Relaxed structures: P-6m2 TaN(10-10) on F-43m TiNiSn(100)

4 cells of TaN(10-10) on 2 of TiNiSn(100), with [1-210] along [001]; the film is strained by +2.3% and +0.5% in the plane and −0.3% along its normal. The learned potential PET-MAD placed the film on the substrate, for up to three pairs of terminations. DFT then relaxed up to 6 Å on each side of the interface, with the rest of the substrate held and the rest of the film rigid, and the same atoms of each slab alone.

The interface (20 N, 16 Ni, 16 Sn, 20 Ta and 16 Ti atoms), relaxed in r2SCAN+rVV10:
88
Lattice="4.1671 4.1671 0 -4.1671 4.1671 0 0 0 48" pbc="T T F"
Ni 0.001 6.252 6.527
Sn -0.001 0.18 7.614
Sn -0.002 3.988 7.613
Ti -1.958 6.255 7.869
Ti 1.958 6.253 7.869
Ni -2.084 4.167 9.21
Ni 2.084 4.166 9.21
Ti 0 0.001 10.659
Ti 0 4.165 10.659
Sn -2.083 6.249 10.716
Sn 2.08 6.249 10.717
Ni 0 2.084 12.157
Ni 0 6.251 12.157
Sn 0 0 13.63
Ti -2.084 2.084 13.63
Ti 2.084 2.084 13.63
Sn 0 4.167 13.63
Ni -2.084 4.167 15.104
Ni 2.084 4.167 15.104
Ti 0 0 16.577
Sn -2.084 2.084 16.577
Sn 2.084 2.084 16.577
Ti 0 4.167 16.577
Ni 0 2.084 18.05
Ni 0 6.251 18.05
Sn 0 0 19.523
Ti -2.084 2.084 19.523
Ti 2.084 2.084 19.523
Sn 0 4.167 19.523
Ni -2.084 4.167 20.997
Ni 2.084 4.167 20.997
Ti 0 0 22.47
Sn -2.084 2.084 22.47
Sn 2.084 2.084 22.47
Ti 0 4.167 22.47
Ni 0 2.084 23.943
Ni 0 6.251 23.943
Ti 2.091 2.094 25.353
Ti 2.075 6.239 25.352
Sn 0.02 4.159 25.475
Sn 4.145 4.175 25.475
Ni -2.085 4.166 26.779
Ni 2.082 4.165 26.979
Sn -2.118 2.217 28.23
Sn -2.06 6.114 28.232
Ti 3.973 3.998 28.698
Ti 0.189 4.332 28.702
Ni -0.006 2.079 29.443
N 0.954 5.121 30.675
N -0.969 7.364 30.674
N 0.984 0.999 30.774
N -0.999 3.152 30.776
Ta -1.049 5.218 31.39
Ta 1.033 7.267 31.389
Ta 1.043 3.139 31.475
Ta 3.109 5.179 31.474
N -2.084 6.248 33.138
N 2.068 6.236 33.137
N -0.008 4.164 33.151
N -0.008 8.321 33.151
Ta -0.008 2.075 33.99
Ta -2.091 4.159 33.965
Ta 2.076 4.159 33.994
Ta -0.008 6.242 33.97
N 1.035 1.034 35.669
N -1.048 3.118 35.669
N 3.119 3.118 35.669
N 1.035 5.201 35.669
Ta 1.032 3.116 36.511
Ta -1.051 5.2 36.511
Ta 3.116 5.2 36.511
Ta 1.032 7.283 36.511
N -0.008 4.158 38.187
N -2.092 6.241 38.187
N 2.075 6.241 38.187
N -0.008 8.325 38.187
Ta -0.005 2.074 39.034
Ta -2.089 4.157 39.034
Ta 2.078 4.157 39.034
Ta -0.005 6.241 39.034
N -1.045 3.119 40.72
N -3.128 5.203 40.72
N 1.039 5.203 40.72
N -1.045 7.286 40.72
Ta 1.039 3.12 41.514
Ta -1.044 5.204 41.514
Ta 3.123 5.204 41.514
Ta 1.04 7.287 41.514

The strained slab of P-6m2 TaN(10-10) alone (20 N and 20 Ta atoms), relaxed in r2SCAN+rVV10:
40
Lattice="4.1671 4.1671 0 -4.1671 4.1671 0 0 0 24" pbc="T T F"
N 1.033 1.034 6.658
N -1.051 3.118 6.658
N 3.116 3.118 6.658
N 1.032 5.201 6.658
Ta 1.032 3.118 7.242
Ta -1.051 5.202 7.242
Ta 3.116 5.202 7.242
Ta 1.033 7.285 7.242
N 2.074 2.076 9.003
N -0.009 4.16 9.003
N 4.158 4.159 9.003
N 2.074 6.243 9.003
Ta -0.009 2.076 9.83
Ta -2.093 4.16 9.83
Ta 2.074 4.16 9.83
Ta -0.009 6.243 9.83
N 1.034 1.035 11.52
N -1.05 3.119 11.52
N 3.117 3.119 11.52
N 1.033 5.202 11.52
Ta 1.031 3.117 12.362
Ta -1.053 5.2 12.362
Ta 3.114 5.2 12.362
Ta 1.031 7.284 12.362
N 2.074 2.075 14.039
N -0.01 4.159 14.039
N 4.157 4.159 14.039
N 2.074 6.242 14.039
Ta -0.007 2.074 14.886
Ta -2.09 4.158 14.886
Ta 2.077 4.158 14.886
Ta -0.007 6.242 14.886
N 1.037 1.037 16.572
N -1.046 3.12 16.572
N 3.121 3.12 16.572
N 1.037 5.204 16.572
Ta 1.038 3.121 17.365
Ta -1.046 5.205 17.365
Ta 3.122 5.205 17.365
Ta 1.038 7.288 17.365
